Relaxed crystal structures

KIr2O4 (Pmmn), relaxed in r2SCAN:
{"group": "Pmmn", "origin": 2, "cell": {"a": 6.294, "b": 12.218, "c": 5.448}, "sites": [["K", "2a", 0.25, 0.25, 0.5389], ["K", "2b", 0.25, 0.75, 0.8517], ["Ir", "4c", 0, 0, 0], ["Ir", "4e", 0.25, -0.0037, 0.4983], ["O", "8g", 0.0038, 0.0782, 0.3343], ["O", "4e", 0.25, 0.0724, 0.8301], ["O", "4e", 0.25, 0.9226, 0.1647]]}

TlIr2O4 (Pmmn), no spin, relaxed in r2SCAN:
{"group": "Pmmn", "origin": 2, "cell": {"a": 6.304, "b": 12.707, "c": 5.451}, "sites": [["Tl", "2a", 0.25, 0.25, 0.5414], ["Tl", "2b", 0.25, 0.75, 0.8688], ["Ir", "4c", 0, 0, 0], ["Ir", "4e", 0.25, -0.0023, 0.4989], ["O", "8g", 0.0024, 0.0734, 0.3336], ["O", "4e", 0.25, 0.0704, 0.8332], ["O", "4e", 0.25, 0.9263, 0.1656]]}

Ge2IrO6 (Cmmm), relaxed in r2SCAN:
{"group": "Cmmm", "cell": {"a": 6.267, "b": 18.937, "c": 2.979}, "sites": [["Ir", "2a", 0, 0, 0], ["Ir", "2c", 0.5, 0, 0.5], ["Ge", "4i", 0, 0.331, 0], ["Ge", "4j", 0, 0.1683, 0.5], ["O", "4g", 0.3017, 0, 0], ["O", "8p", 0.3059, 0.3318, 0], ["O", "4j", 0, 0.0691, 0.5], ["O", "4j", 0, 0.2678, 0.5], ["O", "4j", 0, 0.3936, 0.5]]}

GeIr2O6 (Pmma), relaxed in r2SCAN:
{"group": "Pmma", "cell": {"a": 6.304, "b": 3.086, "c": 18.97}, "sites": [["Ge", "2e", 0.25, 0, 0.0798], ["Ge", "2f", 0.25, 0.5, 0.919], ["Ir", "2f", 0.25, 0.5, 0.2466], ["Ir", "2e", 0.25, 0, 0.4158], ["Ir", "2f", 0.25, 0.5, 0.5847], ["Ir", "2e", 0.25, 0, 0.7538], ["O", "2f", 0.25, 0.5, 0.017], ["O", "2f", 0.25, 0.5, 0.1413], ["O", "2f", 0.25, 0.5, 0.3505], ["O", "2f", 0.25, 0.5, 0.4814], ["O", "2f", 0.25, 0.5, 0.688], ["O", "2f", 0.25, 0.5, 0.8204], ["O", "4i", 0.5555, 0, 0.0813], ["O", "4i", 0.5567, 0, 0.4155], ["O", "4i", 0.556, 0, 0.7539]]}

GeIr2O6 (Pmma), relaxed in HSE06:
{"group": "Pmma", "cell": {"a": 6.31, "b": 3.07, "c": 18.896}, "sites": [["Ge", "2e", 0.25, 0, 0.0798], ["Ge", "2f", 0.25, 0.5, 0.9188], ["Ir", "2f", 0.25, 0.5, 0.2468], ["Ir", "2e", 0.25, 0, 0.4154], ["Ir", "2f", 0.25, 0.5, 0.5849], ["Ir", "2e", 0.25, 0, 0.7538], ["O", "2f", 0.25, 0.5, 0.0175], ["O", "2f", 0.25, 0.5, 0.1425], ["O", "2f", 0.25, 0.5, 0.3489], ["O", "2f", 0.25, 0.5, 0.4819], ["O", "2f", 0.25, 0.5, 0.6872], ["O", "2f", 0.25, 0.5, 0.8206], ["O", "4i", 0.5555, 0, 0.081], ["O", "4i", 0.5542, 0, 0.4153], ["O", "4i", 0.5539, 0, 0.7538]]}

GeIrO4 (Pmma), relaxed in r2SCAN:
{"group": "Pmma", "cell": {"a": 6.293, "b": 3.037, "c": 25.215}, "sites": [["Ge", "2e", 0.25, 0, 0.0608], ["Ge", "2f", 0.25, 0.5, 0.1824], ["Ge", "2e", 0.25, 0, 0.8182], ["Ge", "2f", 0.25, 0.5, 0.9395], ["Ir", "2e", 0.25, 0, 0.3077], ["Ir", "2f", 0.25, 0.5, 0.4358], ["Ir", "2e", 0.25, 0, 0.5638], ["Ir", "2f", 0.25, 0.5, 0.6921], ["O", "2f", 0.25, 0.5, 0.0137], ["O", "2f", 0.25, 0.5, 0.108], ["O", "2f", 0.25, 0.5, 0.2568], ["O", "2f", 0.25, 0.5, 0.358], ["O", "2f", 0.25, 0.5, 0.5137], ["O", "2f", 0.25, 0.5, 0.6138], ["O", "2f", 0.25, 0.5, 0.7716], ["O", "2f", 0.25, 0.5, 0.8654], ["O", "4i", 0.5555, 0, 0.0606], ["O", "4i", 0.5545, 0, 0.3075], ["O", "4i", 0.555, 0, 0.5641], ["O", "4i", 0.5559, 0, 0.8174]]}

GeIr2O6 (Cmmm), relaxed in r2SCAN:
{"group": "Cmmm", "cell": {"a": 6.308, "b": 56.879, "c": 3.087}, "sites": [["Ir", "2a", 0, 0, 0], ["Ir", "4j", 0, 0.0563, 0.5], ["Ir", "4i", 0, 0.1127, 0], ["Ir", "4j", 0, 0.1684, 0.5], ["Ge", "4i", 0, 0.2236, 0], ["Ge", "4j", 0, 0.2772, 0.5], ["Ge", "4i", 0, 0.331, 0], ["Ir", "4j", 0, 0.3871, 0.5], ["Ir", "4i", 0, 0.4436, 0], ["Ir", "2c", 0.5, 0, 0.5], ["O", "4j", 0, 0.0219, 0.5], ["O", "4j", 0, 0.0909, 0.5], ["O", "4j", 0, 0.1344, 0.5], ["O", "4j", 0, 0.203, 0.5], ["O", "4j", 0, 0.2445, 0.5], ["O", "4j", 0, 0.3101, 0.5], ["O", "4j", 0, 0.3518, 0.5], ["O", "4j", 0, 0.4218, 0.5], ["O", "4j", 0, 0.4655, 0.5], ["O", "4g", 0.3065, 0, 0], ["O", "8p", 0.307, 0.1129, 0], ["O", "8p", 0.3053, 0.2229, 0], ["O", "8p", 0.2989, 0.3314, 0], ["O", "8p", 0.3066, 0.4436, 0]]}

Ge11Ir5O32 (Pmm2), relaxed in r2SCAN:
{"group": "Pmm2", "cell": {"a": 6.282, "b": 2.975, "c": 25.143}, "sites": [["Ir", "1a", 0, 0, 0.0004], ["Ir", "1b", 0, 0.5, 0.1305], ["Ge", "1a", 0, 0, 0.2589], ["Ge", "1b", 0, 0.5, 0.382], ["Ge", "1a", 0, 0, 0.5051], ["Ge", "1b", 0, 0.5, 0.6278], ["Ge", "1a", 0, 0, 0.7505], ["Ge", "1b", 0, 0.5, 0.8733], ["Ir", "1d", 0.5, 0.5, 0], ["Ir", "1c", 0.5, 0, 0.1298], ["Ir", "1d", 0.5, 0.5, 0.2575], ["Ge", "1c", 0.5, 0, 0.3836], ["Ge", "1d", 0.5, 0.5, 0.5057], ["Ge", "1c", 0.5, 0, 0.628], ["Ge", "1d", 0.5, 0.5, 0.7504], ["Ge", "1c", 0.5, 0, 0.8728], ["O", "1b", 0, 0.5, 0.0519], ["O", "1b", 0, 0.5, 0.2107], ["O", "1b", 0, 0.5, 0.3068], ["O", "1b", 0, 0.5, 0.4575], ["O", "1b", 0, 0.5, 0.5528], ["O", "1b", 0, 0.5, 0.703], ["O", "1b", 0, 0.5, 0.7982], ["O", "1b", 0, 0.5, 0.9483], ["O", "1d", 0.5, 0.5, 0.0784], ["O", "1d", 0.5, 0.5, 0.1809], ["O", "1d", 0.5, 0.5, 0.3364], ["O", "1d", 0.5, 0.5, 0.4309], ["O", "1d", 0.5, 0.5, 0.5806], ["O", "1d", 0.5, 0.5, 0.6755], ["O", "1d", 0.5, 0.5, 0.8253], ["O", "1d", 0.5, 0.5, 0.92], ["O", "2e", 0.3024, 0, -0.0002], ["O", "2e", 0.1967, 0, 0.1305], ["O", "2e", 0.2955, 0, 0.2582], ["O", "2e", 0.1939, 0, 0.3824], ["O", "2e", 0.306, 0, 0.5056], ["O", "2e", 0.194, 0, 0.6279], ["O", "2e", 0.306, 0, 0.7505], ["O", "2e", 0.1938, 0, 0.8735]]}

GeIr2O6 (P-421m), relaxed in r2SCAN:
{"group": "P-42_1m", "cell": {"a": 4.467, "c": 18.411}, "sites": [["Ge", "2c", 0, 0.5, 0.0383], ["Ge", "2c", 0, 0.5, 0.8833], ["Ir", "2c", 0, 0.5, 0.1999], ["Ir", "2c", 0, 0.5, 0.371], ["Ir", "2c", 0, 0.5, 0.5431], ["Ir", "2c", 0, 0.5, 0.7159], ["O", "4e", 0.3067, 0.8067, 0.0393], ["O", "4e", 0.3036, 0.8036, 0.8849], ["O", "4e", 0.3109, 0.8109, 0.1976], ["O", "4e", 0.3094, 0.8094, 0.3709], ["O", "4e", 0.3091, 0.8091, 0.5431], ["O", "4e", 0.3079, 0.8079, 0.715]]}

GeIr2O6 (P42/mnm), relaxed in r2SCAN:
{"group": "P4_2/mnm", "cell": {"a": 4.467, "c": 9.243}, "sites": [["Ge", "2a", 0, 0, 0], ["Ir", "4e", 0, 0, 0.3318], ["O", "4f", 0.3, 0.3, 0], ["O", "8j", 0.309, 0.309, 0.3385]]}
